Relaxed surfaces of NaSiTe2 (P-1)

Miller indices refer to the conventional cell with roughly a = 7.6 Å, b = 9.6 Å, c = 11.7 Å, alpha = 73.1°, beta = 78.0°, gamma = 71.5°. A slab's termination, or an adsorbate's site, needn't be the most stable one. Unless it was free, the lattice is the bulk crystal's, which may come from another functional.

A (100) slab (24 Na, 24 Si and 48 Te atoms), relaxed in r2SCAN+rVV10:
96
Lattice="11.6411 0 0 6.2708 18.2148 0 0 0 29.1747" pbc="T T F"
Na 12.78 16.895 7.892
Na 9.567 1.997 7.963
Na 6.761 10.989 7.951
Te 10.302 4.596 9.089
Te 5.817 5.974 9.121
Te 7.548 13.638 9.095
Te 14.828 14.979 9.144
Te 2.66 3.444 9.189
Te 13.102 7.573 9.25
Te 11.577 12.547 9.175
Te 6.955 1.347 9.287
Te 10.215 16.681 9.306
Te 8.539 8.993 9.441
Te 4.232 10.436 9.381
Te 17.497 18.084 9.42
Si 12.098 3.682 10.496
Si 9.365 12.759 10.495
Si 4.085 4.93 10.726
Si 12.99 14.001 10.732
Si 6.827 7.612 10.803
Si 15.786 16.722 10.793
Na 4.164 1.179 10.917
Na 7.777 4.03 10.927
Na 13.16 10.226 10.911
Na 10.589 7.138 11.029
Na 5.099 12.988 11.038
Na 7.756 16.159 11.103
Si 7.932 0.175 11.248
Si 2.506 6.61 11.182
Si 11.426 15.702 11.194
Si 5.252 9.286 11.284
Si 11.624 1.523 11.4
Si 8.932 10.609 11.429
Te 5.071 3.665 12.602
Te 12.502 5.145 12.58
Te 13.953 12.809 12.634
Te 9.786 14.271 12.565
Te 9.351 1.767 12.671
Te 7.97 6.597 12.723
Te 16.819 15.697 12.75
Te 1.759 0.613 12.83
Te 10.765 9.77 12.83
Te 6.711 10.839 12.759
Te 3.542 8.249 12.916
Te 12.458 17.396 12.858
Na 2.551 3.213 14.407
Na 11.427 12.356 14.444
Na 5.462 6.114 14.539
Na 14.318 15.234 14.636
Na 8.354 8.991 14.731
Na 17.229 18.134 14.768
Te 11.751 2.52 16.344
Te 7.323 3.951 16.316
Te 9.016 11.578 16.345
Te 4.597 13.098 16.259
Te 2.961 5.651 16.425
Te 13.069 10.508 16.416
Te 4.159 1.366 16.503
Te 5.828 8.538 16.54
Te 11.811 14.751 16.451
Te 9.995 7.077 16.609
Te 7.279 16.202 16.595
Te 14.71 17.683 16.573
Si 10.848 10.738 17.745
Si 1.886 1.61 17.774
Si 5.578 2.958 17.926
Si 14.528 12.061 17.891
Si 8.355 5.645 17.981
Si 5.634 14.738 17.993
Na 12.025 5.188 18.072
Na 3.041 8.36 18.137
Na 9.192 14.209 18.145
Na 12.003 17.317 18.248
Na 9.346 1.953 18.258
Na 6.621 11.122 18.263
Si 3.995 4.626 18.381
Si 6.791 7.346 18.442
Si 12.954 13.736 18.371
Si 15.695 16.418 18.448
Si 10.415 8.589 18.679
Si 7.682 17.666 18.679
Te 11.242 12.355 19.734
Te 2.284 3.264 19.755
Te 3.908 10.912 19.794
Te 6.555 1.786 19.888
Te 9.565 4.667 19.868
Te 6.679 13.774 19.925
Te 4.953 6.369 20.03
Te 8.204 8.8 20
Te 17.121 17.904 19.986
Te 12.232 7.71 20.08
Te 13.964 15.373 20.054
Te 9.479 16.752 20.086
Na 3.943 1.135 21.211
Na 13.02 10.358 21.223
Na 7.001 4.452 21.283

A (011) slab (24 Na, 24 Si and 48 Te atoms), relaxed in r2SCAN+rVV10:
96
Lattice="12.7731 0 0 -0.7113 15.1866 0 0 0 30.5111" pbc="T T F"
Na 12.698 0.167 7.678
Na 3.716 7.432 8.025
Na 3.509 14.973 8.031
Te 8.368 4.947 9.206
Te 7.987 12.495 9.228
Te 6.581 0.987 9.302
Te 10.497 1.158 9.324
Te 6.195 8.576 9.27
Te 10.242 8.778 9.288
Te 2.066 1.206 9.525
Te 12.416 5.257 9.457
Te 12.028 12.8 9.494
Te 1.659 8.859 9.586
Te 4.296 4.895 9.686
Te 3.942 12.459 9.708
Si 10.243 6.505 10.079
Si 9.83 14.035 10.126
Si 6.42 6.31 10.161
Si 6.054 13.896 10.181
Si 1.02 6.876 10.885
Si 0.672 14.43 10.909
Na 4.486 2.231 11.347
Na 8.496 2.501 11.337
Na 12.549 2.693 11.255
Na 4.088 9.761 11.349
Na 8.183 9.965 11.31
Na 12.179 10.169 11.307
Si 2.861 5.628 11.748
Si 2.523 13.203 11.776
Si 10.334 6.156 12.407
Si 6.469 6.039 12.495
Si 6.111 13.627 12.51
Si 9.958 13.754 12.453
Te -0.33 7.515 13.016
Te -0.702 15.162 12.97
Te 2.192 3.66 13.063
Te 1.811 11.286 13.109
Te 4.295 7.25 13.168
Te 3.938 14.867 13.155
Te 6.419 3.722 13.318
Te 10.524 3.857 13.277
Te 6.07 11.313 13.312
Te 10.156 11.466 13.292
Te 8.366 7.479 13.478
Te 7.997 15.11 13.462
Na 0.098 4.99 14.997
Na -0.284 12.617 15.036
Na 4.245 4.872 15.247
Na 3.91 12.489 15.264
Na 8.439 4.744 15.476
Na 8.057 12.371 15.515
Te 0.158 2.251 17.05
Te -0.212 9.882 17.033
Te 10.772 5.895 17.219
Te 2.085 6.048 17.199
Te 10.404 13.504 17.234
Te 1.736 13.639 17.194
Te 3.86 10.111 17.343
Te 4.217 2.494 17.357
Te 6.344 6.075 17.402
Te 5.963 13.701 17.448
Te 8.857 2.199 17.541
Te 8.485 9.846 17.495
Si 2.044 3.734 18.001
Si 1.686 11.322 18.016
Si 10.97 3.607 18.058
Si 10.594 11.205 18.104
Si 5.632 4.158 18.735
Si 5.294 11.732 18.763
Na 8.749 7.192 19.204
Na -0.028 7.396 19.202
Na 4.067 7.6 19.162
Na -0.341 14.86 19.174
Na 3.669 15.13 19.164
Na 8.379 14.668 19.256
Si 7.483 2.931 19.602
Si 7.135 10.485 19.626
Si 2.101 3.465 20.33
Si 11.098 3.326 20.385
Si 10.685 10.856 20.433
Si 1.734 11.051 20.351
Te 4.213 4.902 20.804
Te 3.859 12.466 20.825
Te 6.496 8.502 20.925
Te 6.801 0.969 20.986
Te 8.9 4.561 21.018
Te 8.512 12.104 21.054
Te 11.142 1.016 21.187
Te 2.285 1.187 21.209
Te 10.686 8.583 21.223
Te 1.96 8.785 21.241
Te 0.168 4.866 21.283
Te -0.213 12.414 21.305
Na 4.646 2.388 22.48
Na 4.439 9.929 22.486
Na 8.941 2.008 22.834

A (10-3) slab (24 Na, 24 Si and 48 Te atoms), relaxed in r2SCAN+rVV10:
96
Lattice="9.495 0 0 0.8156 25.5987 0 0 0 25.6529" pbc="T T F"
Te 2.092 6.581 7.652
Te 2.963 23.583 7.741
Te 6.792 10.638 7.831
Te 2.512 15.083 7.752
Na 9.197 0.156 8.045
Si 3.178 8.692 8.005
Na 9.674 17.293 7.978
Te 7.181 19.159 8.045
Te 2.123 2.118 8.123
Te 6.714 2.086 8.133
Na 4.357 4.23 8.138
Si 3.682 17.153 8.082
Te 2.626 19.285 8.081
Si 3.299 0.047 8.153
Na 9.19 8.632 8.206
Te 6.606 6.512 8.28
Te 2.072 10.785 8.255
Na 4.619 12.807 8.337
Te 7.186 15.039 8.305
Na 5.063 21.349 8.395
Te 7.623 23.545 8.489
Si 5.437 8.761 8.563
Si 5.912 17.209 8.781
Si 5.514 0.119 8.943
Si 8.152 15.123 10.676
Si 6.004 6.311 10.774
Na 2.251 6.631 10.948
Si 8.664 23.616 10.85
Na 2.98 23.735 11.008
Te 4.804 8.557 11.087
Na 7.036 10.796 11.088
Na 2.437 15.053 11.139
Te 9.568 17.076 11.112
Te 10.056 21.46 11.072
Te 9.158 0.052 11.211
Na 7.519 19.438 11.242
Na 7.024 2.381 11.341
Te 4.576 4.391 11.278
Te 9.288 8.599 11.326
Te 9.32 12.94 11.264
Te 5.076 17.206 11.28
Te 9.43 4.476 11.398
Te 4.763 0.083 11.459
Te 4.761 12.999 11.458
Te 5.215 21.542 11.505
Si 8.03 6.576 11.924
Si 6.162 14.98 11.87
Si 6.676 23.438 12.072
Si 1.159 21.721 13.581
Si 8.484 12.984 13.729
Si 0.856 4.58 13.783
Te 2.619 23.616 14.148
Te 2.258 6.561 14.195
Te 2.256 19.477 14.194
Te 7.225 10.961 14.327
Te 7.083 15.084 14.255
Na 9.489 17.179 14.312
Na 8.995 0.122 14.411
Te 1.943 2.354 14.373
Te 7.193 6.62 14.388
Te 2.442 15.169 14.375
Te 7.355 19.508 14.442
Te 6.945 2.484 14.541
Na 4.581 4.506 14.513
Na 9.477 8.764 14.565
Te 2.215 11.003 14.565
Na 4.854 21.424 14.645
Te 7.273 23.698 14.581
Na 4.768 12.928 14.704
Si 8.665 21.543 14.802
Si 1.014 13.249 14.878
Si 8.362 4.437 14.977
Si 1.505 19.441 16.71
Si 1.106 2.351 16.872
Si 1.581 10.799 17.09
Te 9.706 21.614 17.164
Te 9.328 4.521 17.348
Na 2.4 6.753 17.316
Na 2.771 23.81 17.258
Te 4.946 8.774 17.398
Na 7.323 10.928 17.447
Te 9.907 13.048 17.373
Na 2.662 15.33 17.515
Te 4.895 17.442 17.529
Te 9.8 17.474 17.52
Si 3.72 19.513 17.5
Te 4.392 0.275 17.572
Te 9.332 0.401 17.608
Si 3.336 2.407 17.571
Si 3.841 10.868 17.648
Na 7.316 19.404 17.608
Na 6.839 2.267 17.675
Te 9.721 8.922 17.821
Te 4.507 4.477 17.901
Te 4.871 21.576 17.912
Te 4.926 12.979 18.001

A (10-3) slab (36 Na, 36 Si and 72 Te atoms), relaxed in r2SCAN+rVV10:
144
Lattice="9.495 0 0 0.8156 25.5987 0 0 0 31.9143" pbc="T T F"
Te 2.114 6.59 7.694
Te 6.822 10.646 7.807
Te 2.515 15.088 7.767
Te 2.926 23.596 7.758
Na 9.185 0.182 8.041
Si 3.212 8.694 8.038
Na 9.686 17.314 7.951
Te 7.174 19.164 8.02
Si 3.273 0.059 8.136
Te 2.119 2.142 8.097
Te 6.695 2.098 8.097
Na 4.369 4.261 8.102
Si 3.697 17.148 8.096
Te 2.648 19.285 8.103
Na 9.228 8.656 8.219
Te 6.669 6.528 8.286
Te 2.12 10.793 8.308
Na 4.649 12.83 8.264
Te 7.235 15.046 8.318
Na 5.057 21.373 8.362
Te 7.613 23.561 8.495
Si 5.479 8.766 8.56
Si 5.932 17.205 8.787
Si 5.49 0.136 8.915
Si 8.212 15.136 10.691
Si 6.065 6.327 10.779
Si 8.618 23.643 10.872
Na 2.268 6.647 11.044
Na 7.079 10.836 11.032
Te 4.866 8.573 11.091
Te 9.599 17.118 11.081
Te 10.005 21.484 11.13
Na 2.917 23.778 11.058
Te 9.113 0.088 11.202
Te 4.577 4.438 11.231
Na 2.448 15.088 11.247
Na 7.488 19.485 11.181
Na 7.005 2.425 11.297
Te 9.313 8.594 11.34
Te 9.38 12.959 11.331
Te 5.124 17.221 11.297
Te 4.724 0.137 11.426
Te 4.79 13.052 11.366
Te 5.14 21.599 11.465
Te 9.473 4.445 11.553
Si 6.216 14.993 11.868
Si 8.073 6.565 11.981
Si 6.604 23.486 12.058
Si 1.03 21.75 13.66
Si 8.495 12.924 13.788
Si 0.85 4.551 13.97
Te 7.126 10.941 14.243
Na 9.398 17.224 14.224
Te 2.473 23.649 14.227
Te 2.123 2.338 14.284
Na 4.598 4.679 14.336
Te 2.14 6.603 14.332
Te 7.12 15.06 14.265
Te 7.218 19.54 14.334
Na 8.976 0.255 14.396
Te 7.228 6.626 14.434
Te 2.101 19.508 14.362
Te 6.853 2.506 14.485
Na 9.463 8.88 14.536
Na 4.69 13.041 14.472
Te 2.26 15.134 14.513
Na 4.698 21.431 14.576
Te 7.16 23.76 14.566
Te 2.326 10.966 14.686
Si 8.493 21.574 14.81
Si 8.298 4.391 15.107
Si 0.968 13.124 15.094
Si 2.584 2.61 16.807
Si 1.235 19.476 16.821
Si 3.205 11.026 17.104
Te 9.372 21.634 17.228
Te 4.537 8.84 17.349
Na 7 11.169 17.339
Te 4.029 4.495 17.43
Te 9.437 17.466 17.401
Na 7.007 19.559 17.442
Na 2.234 23.719 17.379
Te 3.653 0.375 17.48
Na 1.906 6.746 17.518
Te 8.742 0.398 17.582
Na 6.284 2.322 17.579
Te 8.759 4.663 17.63
Te 4.479 13.06 17.58
Te 9.597 13.092 17.552
Te 4.578 17.54 17.65
Te 9.225 8.951 17.688
Na 2.3 15.376 17.691
Te 4.572 21.659 17.671
Si 0.537 2.45 17.944
Si 3.202 19.676 18.126
Si 1.172 10.85 18.254
Si 2.809 0.436 19.933
Si 5.093 9.114 19.856
Si 5.482 17.607 20.046
Te 1.409 2.556 20.362
Te 6.557 11.001 20.449
Te 6.158 6.864 20.488
Te 6.908 19.548 20.548
Na 3.877 4.576 20.617
Te 6.573 15.379 20.618
Te 2.318 19.641 20.584
Te 2.384 24.006 20.575
Te 6.305 2.563 20.684
Te 1.769 6.914 20.712
Na 4.209 13.115 20.733
Na 9.25 17.512 20.668
Te 1.692 11.116 20.784
Te 2.099 15.481 20.833
Te 6.832 24.026 20.823
Na 8.614 0.354 20.87
Na 8.781 8.822 20.856
Na 4.619 21.764 20.882
Si 3.079 8.957 21.043
Si 4.817 0.674 21.135
Si 3.486 17.464 21.223
Si 5.392 6.865 22.999
Si 5.766 15.395 23.127
Te 4.084 9.039 23.42
Si 6.218 23.834 23.354
Te 4.213 0.474 23.628
Na 6.641 11.227 23.553
Te 4.462 17.553 23.597
Te 9.578 21.807 23.606
Na 7.048 19.77 23.65
Na 2.469 23.944 23.696
Na 6.513 2.74 23.812
Te 4.187 4.903 23.817
Te 8.763 4.859 23.817
Si 7.609 6.942 23.778
Te 9.049 13.315 23.811
Si 8 15.452 23.818
Na 1.697 6.819 23.873
Te 4.524 13.436 23.894
Si 8.486 23.906 23.877
Na 2.011 15.285 23.963
Te 9.182 17.512 24.147
Te 4.875 21.954 24.107
Te 8.768 0.411 24.22
Te 8.772 9.004 24.157

A (1-21) slab (24 Na, 24 Si and 48 Te atoms), relaxed in r2SCAN+rVV10:
96
Lattice="12.5681 0 0 5.6638 19.444 0 0 0 25.5694" pbc="T T F"
Te 2.692 0.194 7.646
Te 8.62 6.595 7.564
Te 2.414 6.827 7.749
Te 8.883 0.38 7.818
Si 7.813 4.357 7.89
Na 12.03 0.138 8.046
Te 15.268 12.898 8.016
Si 7.776 17.34 8.039
Te 5.541 3.688 8.098
Na 11.789 6.539 8.077
Na 5.5 6.891 8.078
Na 12.068 12.884 8.146
Te 8.899 13.458 8.06
Te 5.535 16.531 8.068
Na 5.804 0.402 8.235
Te 11.764 3.322 8.227
Si 14.281 9.072 8.195
Te 11.988 9.71 8.257
Na 5.791 13.428 8.334
Te 11.767 16.415 8.254
Te 5.683 10.131 8.447
Si 9.301 2.676 8.488
Si 9.342 15.759 8.737
Si 3.224 10.703 8.96
Si 11.566 2.749 10.734
Si 12.329 15.767 10.652
Si 6.362 9.405 10.818
Na 8.942 6.523 10.936
Na 2.656 0.437 10.958
Te 9.06 3.255 11.024
Te 8.887 9.921 10.981
Na 8.926 0.133 11.123
Te 12.107 0.412 11.217
Te 12.129 6.673 11.183
Na 2.683 7.03 11.154
Te 5.8 7.042 11.188
Na 8.762 13.173 11.228
Te 11.917 13.415 11.21
Na 15.059 13.383 11.185
Te 8.725 16.491 11.208
Te 14.708 16.483 11.215
Te 2.646 3.78 11.334
Te 5.799 0.252 11.35
Te 15.368 10.286 11.494
Te 5.607 13.351 11.473
Si 11.064 17.317 11.835
Si 12.752 4.398 11.88
Si 5.197 11.01 12.075
Si 9.123 9.409 13.494
Si 3.257 3.101 13.734
Si 14.136 16.021 13.689
Te 8.713 7.068 14.096
Te 11.521 10.132 14.075
Te 2.858 0.722 14.219
Te 11.674 16.638 14.236
Na 5.558 7.245 14.342
Te 9.118 0.562 14.352
Na 12.298 0.842 14.446
Te 5.596 3.928 14.361
Te 12.18 3.936 14.354
Te 2.403 7.004 14.36
Na 11.83 7.035 14.384
Te 8.521 13.376 14.381
Na 11.638 13.389 14.416
Te 14.76 13.746 14.386
Te 5.261 17.163 14.545
Na 6.001 0.538 14.612
Te 5.434 10.498 14.589
Na 5.378 13.896 14.634
Si 7.959 11.014 14.751
Si 15.322 17.67 14.835
Si 1.992 4.652 14.917
Si 11.097 9.715 16.609
Si 4.979 4.66 16.832
Te 8.638 10.287 17.122
Si 17.587 17.743 17.081
Na 8.529 6.991 17.236
Na 2.853 0.572 17.334
Te 2.554 4.004 17.315
Te 14.901 10.708 17.313
Te 15.125 17.097 17.343
Na 2.253 7.535 17.424
Si 12.608 11.347 17.375
Na 9.195 0.837 17.524
Si 6.545 3.078 17.531
Te 8.786 3.888 17.501
Te 5.421 6.961 17.509
Na 8.82 13.528 17.492
Na 15.099 13.88 17.492
Te 8.78 16.731 17.471
Te 11.621 7.52 17.553
Si 6.508 16.062 17.679
Te 12.342 0.595 17.751
Te 11.907 13.592 17.82
Te 5.965 0.781 17.923
Te 5.701 13.824 18.006

A (110) slab (12 Na, 12 Si and 24 Te atoms), relaxed in r2SCAN+rVV10 with the first 17 atoms held:
48
Lattice="10.1741 0 0 1.3355 11.5642 0 0 0 28.4185" pbc="T T F"
Na 9.146 2.217 12.285
Si 5.511 8.858 12.329
Te 7.47 7.182 12.374
Te 2.023 1.416 12.562
Si 6.101 5.097 13.128
Na 5.039 0.9 13.252
Te 3.634 5.813 13.448
Te 9.252 11.378 13.878
Na 2.101 10.612 14.209
Te 5.124 9.846 14.541
Te 9.407 3.846 14.97
Na 8.002 8.759 15.166
Si 6.94 4.562 15.29
Te 11.019 8.243 15.856
Te 5.571 2.477 16.045
Si 7.53 0.801 16.09
Na 3.895 7.442 16.133
Te 2.372 9.602 7.326
Na 1.581 6.981 8.635
Te 2.969 1.871 8.723
Te 4.5 6.517 9.295
Si 2.229 10.369 9.587
Te 9.324 0.713 9.661
Na 7.363 5.402 9.76
Si 0.981 2.37 10.2
Si 2.738 0.027 10.451
Te 10.447 4.696 10.48
Te 6.313 10.49 10.546
Na 3.508 4.081 10.889
Si 3.851 7.463 11.463
Te 1.605 8.714 11.486
Te 6.327 3.195 11.56
Te 6.815 6.466 16.82
Te 1.31 0.98 16.857
Si 9.234 2.172 16.907
Na 9.979 5.856 17.613
Te 8.292 10.642 17.89
Si 10.617 9.415 17.993
Te 2.813 5.17 18.242
Na 5.676 4.335 18.699
Te 4.104 9.115 18.676
Si 2.228 10.764 18.758
Te 8.622 3.261 19.04
Na 1.5 2.817 19.647
Si 2.792 7.105 20.008
Te 10.373 7.926 19.974
Na 8.141 0.488 20.419
Te 0.855 0.161 21.017

A (114) slab (24 Na, 24 Si and 48 Te atoms), relaxed in r2SCAN+rVV10 with the first 36 atoms held:
96
Lattice="10.1741 0 0 -5.0278 26.1531 0 0 0 26.1591" pbc="T T F"
Te -0.687 15.853 11.034
Te 1.043 24.385 10.985
Te 7.221 2.593 11.078
Te -1.394 11.765 11.137
Si 3.979 19.433 11.125
Te 7.914 7.151 11.154
Na 6.47 16.612 11.444
Na 4.832 7.811 11.706
Na -1.834 25.163 11.968
Te 0.883 3.857 12.275
Te 1.75 8.471 12.258
Te 2.442 13.029 12.333
Si 0.656 22.342 12.287
Te 3.593 17.39 12.427
Te -4.851 25.921 12.378
Si -1.209 13.952 12.488
Te 4.59 21.528 12.519
Si 8.59 3.645 13.03
Na 7.3 0.159 13.13
Na -1.132 9.348 13.142
Na 0.57 17.83 13.136
Si 7.751 5.862 13.242
Te 6.724 14.133 13.753
Te -2.453 18.271 13.845
Si 2.348 21.709 13.783
Te 5.991 9.739 13.894
Te -1.303 22.632 13.938
Te 4.418 1.037 14.014
Te 5.284 5.651 13.997
Si 0.483 13.319 13.985
Na 2.974 10.498 14.304
Na 1.336 1.697 14.566
Na 4.843 19.049 14.828
Te 8.428 2.357 15.117
Te 2.533 23.896 15.135
Te -1.054 6.915 15.193
Na 5.647 21.426 7.639
Na 2.31 3.806 7.774
Si 3.609 8.118 7.806
Na 4.006 12.614 7.816
Si 4.899 17.393 7.851
Si -3.355 25.687 7.898
Te -0.69 4.23 8.015
Te 9.162 0.081 8.087
Te 0.982 8.752 8.15
Te 2.705 21.879 8.057
Te 1.099 13.259 8.28
Te 2.224 17.81 8.254
Na -1.872 14.107 8.749
Na -0.19 22.735 8.679
Te 5.376 15.063 8.958
Na 6.741 5.119 9.103
Te 3.834 5.974 9.247
Te -3.068 23.504 9.259
Si 9.209 2.206 9.399
Si 2.329 19.957 9.546
Te 2.797 1.347 9.61
Te 4.423 10.118 9.605
Te 6.009 19.118 9.653
Na 0.74 6.285 10.111
Si 1.972 9.801 10.183
Na 2.484 15.446 10.207
Na 4.11 23.874 10.199
Si 1.065 11.967 10.371
Si 0.706 1.682 10.93
Te 0.094 20.241 10.901
Si -2.705 16.075 15.14
Si 5.516 7.693 15.33
Te 0.061 11.302 15.326
Te 1.212 15.417 15.312
Te 1.862 19.793 15.256
Si 0.122 23.615 15.937
Si -0.733 25.795 15.997
Na 5.672 3.468 16.247
Na -0.883 20.613 16.155
Na 7.588 12.456 16.337
Si 5.217 10.293 16.466
Te 3.485 8.389 16.612
Si -3.076 18.602 16.594
Te 4.407 12.547 16.743
Si -0.939 15.702 16.692
Te 5.539 16.586 16.687
Si 7.218 7.318 16.871
Te -3.186 25.72 16.94
Te -3.945 20.789 17.121
Na -0.776 4.395 17.176
Na 2.902 21.65 17.458
Na 1.374 12.97 17.558
Si 3.002 1.597 17.722
Te 2.369 3.862 17.651
Te -0.935 18.011 17.792
Te 7.2 9.653 17.92
Te 5.309 0.844 18.095
Te 0.004 22.689 18.181
Te 6.826 5.529 18.453
Te -1.323 14.128 18.504

A (100) slab (12 Na, 12 Si and 24 Te atoms), relaxed in r2SCAN+rVV10 with the first 15 atoms held:
48
Lattice="9.495 0 0 3.2921 11.1659 0 0 0 29.0054" pbc="T T F"
Te 4.739 2.258 12.579
Te 7.352 5.843 12.626
Te 5.399 9.454 12.734
Te 9.408 1.905 12.823
Te 10.483 9.478 12.769
Te 2.555 5.696 12.89
Na 7.083 3.285 14.418
Na 5.155 6.922 14.587
Na 3.228 10.559 14.757
Te 7.755 8.149 16.284
Te 7.105 0.773 16.352
Te 4.911 4.39 16.441
Te 9.322 4.366 16.405
Te 2.959 8.002 16.549
Te 2.28 0.42 16.595
Na 3.067 5.915 7.937
Na 10.29 9.717 8
Te 5.511 7.297 9.14
Te 7.984 11.111 9.126
Te 6.913 3.468 9.17
Te 2.58 3.369 9.291
Te 10.143 7.065 9.352
Te 3.275 10.733 9.426
Si 6.078 1.429 10.521
Si 5.929 5.254 10.728
Si 4.119 8.716 10.802
Na 9.543 4.342 10.926
Na 2.344 0.884 11.104
Na 7.912 8.602 11.092
Si 3.852 4.242 11.197
Si 11.574 7.666 11.307
Si 8.038 0.411 11.44
Si 8.488 2.287 17.725
Si 8.259 6.201 17.897
Si 6.477 9.607 18.02
Na 4.648 1.741 18.2
Na 2.419 5.305 18.222
Na 10.232 9.507 18.295
Si 6.207 5.178 18.373
Si 4.42 8.565 18.453
Si 0.923 1.231 18.647
Te 7.054 3.136 19.711
Te 9.634 6.839 19.805
Te 7.699 10.345 19.944
Te 4.906 6.596 20.043
Te 3.379 10.351 19.964
Te 2.252 2.726 20.063
Na 9.472 4.25 21.265

A (1-10) slab (18 Na, 18 Si and 36 Te atoms), relaxed in r2SCAN+rVV10 with the first 41 atoms held:
72
Lattice="11.6411 0 0 -4.2031 13.2174 0 0 0 31.7292" pbc="T T F"
Na 0.951 2.539 11.687
Te 6.392 6.274 12.097
Si 3.728 9.33 12.344
Te -1.582 13.129 12.356
Na 0.046 10.325 12.59
Te 10.189 0.874 12.914
Te 1.983 7.587 13.133
Si 7.396 10.322 13.176
Na 3.894 4.863 13.392
Si -3.81 12.621 13.608
Te 5.806 2.138 13.651
Te -2.401 8.852 13.87
Na 3.54 12.618 14.194
Si 4.061 0.395 14.439
Te 5.168 9.813 14.428
Te 1.397 3.452 14.686
Na 6.838 7.187 15.096
Te 0.795 11.55 15.38
Te 8.486 4.544 15.577
Si 2.489 1.536 15.754
Na 10.474 2.078 15.865
Si 6.818 2.62 15.975
Te -3.382 12.829 16.152
Te 4.309 5.823 16.349
Na -1.734 10.186 16.633
Te 7.91 0.704 17.043
Si 5.246 3.76 17.29
Te -0.064 7.56 17.301
Na 1.564 4.755 17.535
Te 7.504 8.521 17.859
Te 3.501 2.017 18.078
Si 8.913 4.752 18.121
Na 1.209 12.51 18.337
Si 9.349 7.052 18.553
Te 3.121 9.786 18.596
Te -0.883 3.282 18.815
Na 5.058 7.048 19.139
Te 6.686 4.244 19.374
Si 1.376 8.043 19.385
Te -1.288 11.099 19.632
Na 8.356 1.617 20.042
Te 8.636 6.183 7.038
Te 1.127 5.503 7.507
Si -1.227 5.693 8.577
Te 4.225 7.473 8.862
Na 1.636 9.079 8.866
Na 6.857 4.888 9.243
Si 2.434 5.646 9.688
Te 9.985 3.753 10.139
Te -0.812 7.787 10.095
Na 5.21 12.745 10.274
Te 3.617 3.6 10.387
Te 7.017 10.117 10.652
Si 5.316 8.207 11.031
Te 2.654 11.259 11.178
Si 0.812 6.175 11.35
Na 9.46 6.041 12.182
Te 2.493 6.15 20.482
Te 5.818 12.093 20.571
Si -0.171 9.206 20.722
Na 7.85 9.686 20.763
Si 3.93 10.439 20.869
Te -1.85 7.262 21.101
Na -0.021 4.786 21.303
Te 5.778 0.442 21.447
Te 5.103 8.667 22.221
Si 2.468 11.554 22.319
Na -1.101 12.33 22.443
Te 0.795 9.719 23.029
Si 5.974 11.004 22.971
Te -3.475 10.957 23.941
Te 4.023 11.912 24.306

A (1-10) slab (30 Na, 30 Si and 60 Te atoms), relaxed in r2SCAN+rVV10 with the first 41 atoms held:
120
Lattice="11.6411 0 0 -4.2031 13.2174 0 0 0 41.6202" pbc="T T F"
Na -1.734 10.186 16.633
Te 7.91 0.704 17.043
Si 5.246 3.76 17.29
Te -0.064 7.56 17.301
Na 1.564 4.755 17.535
Te 7.504 8.521 17.859
Te 3.501 2.017 18.078
Si 8.913 4.752 18.121
Na 1.209 12.51 18.337
Si 9.349 7.052 18.553
Te 3.121 9.786 18.596
Te -0.883 3.282 18.815
Na 5.058 7.048 19.139
Te 6.686 4.244 19.374
Si 1.376 8.043 19.385
Te -1.288 11.099 19.632
Na 8.356 1.617 20.042
Te 2.313 5.981 20.326
Te 5.801 12.192 20.523
Si -0.197 9.183 20.7
Na 7.789 9.726 20.81
Si 4.133 10.268 20.92
Te -1.864 7.259 21.098
Te 5.827 0.253 21.294
Na -0.216 4.617 21.578
Te 5.225 8.352 21.988
Te 1.454 1.99 22.247
Si 2.561 11.408 22.235
Na -1.121 12.403 22.481
Te 9.022 2.952 22.805
Te 0.815 9.665 23.024
Si 6.228 12.399 23.067
Na 2.727 6.941 23.283
Si 10.867 1.482 23.499
Te 4.639 4.216 23.542
Te 8.073 10.93 23.761
Na 6.576 1.478 24.085
Si 2.894 2.473 24.33
Te 4.001 11.891 24.319
Te 0.23 5.529 24.577
Na 5.67 9.265 24.987
Te 8.601 6.81 7.285
Te 1.058 5.871 7.593
Si -1.265 6.048 8.731
Na 1.655 9.004 8.753
Te 4.357 7.498 8.854
Na 6.827 5.068 9.229
Si 2.481 5.818 9.731
Te 9.823 3.982 10.031
Te 3.536 3.649 10.224
Na 5.265 12.444 10.31
Te -0.706 7.986 10.375
Te 7.148 9.946 10.646
Si 5.399 8.119 11.072
Te 2.636 11.108 11.126
Na 0.759 3.007 11.503
Si 0.956 6.328 11.505
Te 6.354 6.164 12.203
Na 9.45 6.089 12.287
Si 3.791 9.262 12.344
Te -1.524 13.168 12.34
Na 0.049 10.187 12.691
Te 10.299 0.85 12.752
Na 3.795 4.777 13.197
Si 7.471 10.296 13.161
Te 2.157 7.646 13.395
Si -3.722 12.59 13.547
Te 5.802 2.171 13.657
Te -2.402 8.822 14.032
Na 3.488 12.667 13.976
Si 4.067 0.415 14.439
Te 5.206 9.977 14.371
Te 1.365 3.463 14.674
Na 6.71 7.243 15.097
Te 0.826 11.575 15.38
Te 8.451 4.569 15.595
Si 2.473 1.552 15.738
Na 10.45 2.059 15.779
Si 6.807 2.612 15.976
Te -3.388 12.834 16.107
Te 4.272 5.783 16.333
Te 3.856 0.44 25.302
Te 7.346 6.602 25.532
Si 1.311 3.606 25.634
Na 9.328 4.126 25.745
Si 5.645 4.686 25.87
Te -0.339 1.676 26.051
Te 3.134 7.894 26.24
Na -2.854 12.25 26.441
Te 6.761 2.786 26.965
Si 4.065 5.831 27.181
Te -1.241 9.528 27.188
Na 0.444 6.782 27.515
Te 6.381 10.608 27.718
Te 2.316 4.098 27.968
Si 7.706 6.815 28.068
Na 4.229 1.495 28.276
Te 1.827 11.869 28.295
Si 8.176 9.1 28.441
Te 9.527 5.334 28.888
Na 3.953 9.227 28.92
Si 0.172 10.144 29.242
Te 5.48 6.344 29.286
Te -2.448 13.196 29.412
Na 7.091 3.64 29.964
Te 8.807 0.964 30.282
Te 1.362 8.286 30.332
Si -1.377 11.313 30.563
Na 6.686 11.809 30.583
Si 2.698 12.542 30.565
Te 8.6 9.373 30.981
Te 4.529 2.57 31.329
Na -1.146 6.953 31.258
Te 3.862 10.769 31.941
Si 5.467 0.43 32.078
Na 1.871 1.207 32.239
Si 4.761 13.092 32.692
Te -0.4 11.839 32.853
Te 6.948 13.03 33.685
Te 7.043 0.803 34.041
